Crystal record: FeAuSb4 (P2/m)

The starting structure is a guess, made by putting other elements into another crystal's structure, and relaxing or resizing it with learned potentials.

How was it computed?
We optimised the atoms and lattice with plane-wave r2SCAN in VASP, keeping the symmetry. For comparison we relaxed it with PBEsol (VASP) and the machine-learned potential PET-OMat-S.

Computing times, on virtual CPUs of a shared Intel Xeon server
Method | k-points | One run
r2SCAN (VASP) | 7×9×6 | not given
r2SCAN (GPAW) | 7×9×6 | 3.5 min on 8 CPUs
PBEsol (VASP) | 7×9×6 | not given
v2-sregTM (VASP) | 7×9×6 | not given
SCAN (VASP) | 7×9×6 | not given
PET-OMat-S | n/a | under 1 s on 1 CPU
PBEsol+DMFT (w2dynamics) | 10×6×6 | not given
One run is the wall time to compute the 6-atom cell from scratch, at fixed geometry with those k-points, plus any analysis of its bands, orbitals and charges, which differs between methods. DMFT's k-points and times are for primitive cells, which can have fewer atoms, and one run covers its bands and all the iterations of its loop.

The properties listed below are for a state with no moment on Fe. The density of states is a broadened average over interpolated bands, and can be 20% or more from the value at the Fermi level itself.

Where are the atoms?
The crystal is monoclinic (P2/m). Its primitive cell in JSON:
{"lattice_angstrom": [[5.3775, 0.0, -0.0133], [0.0, 3.9159, 0.0], [-0.0254, 0.0, 6.5343]], "species": ["Fe", "Sb", "Sb", "Sb", "Sb", "Au"], "fractional": [[0.0, 0.0, 0.0], [0.1871, 0.0, 0.3427], [0.8129, 0.0, 0.6573], [0.2697, 0.5, 0.8825], [0.7303, 0.5, 0.1175], [0.5, 0.5, 0.5]]}

What does the calculation predict?
Property | Method and value
Formation energy (eV/atom) | r2SCAN gives 0.015, PBEsol gives −0.104, PET-OMat-S gives −0.041
Volume per atom (Å³) | r2SCAN gives 22.93, PBEsol gives 22.43, PET-OMat-S gives 23.67
Bulk modulus (GPa) | PET-OMat-S gives 69
Density of states at E_F (states/eV per atom) | r2SCAN gives 0.44, PBEsol gives 0.48

It has no band gap in r2SCAN, and the states at the Fermi level are mainly Fe d and Sb p. The hybrid HSE06 in the program VASP has no result, as it failed a test of convergence. Dynamical mean-field theory (PBEsol+DMFT in w2dynamics; U = 6.6 eV and J = 0.82 eV on Fe d; a static U of 2 eV on Sb p) describes the paramagnet at 600 K. Such results depend on U and J, and some true Mott insulators stay metals. The paramagnet is a Fermi liquid. It has a mass enhancement of 1.4 and no large unscreened d moment.

What is known of its stability?
At 0 K, PET-OMat-S finds no imaginary vibration in a supercell of 48 atoms.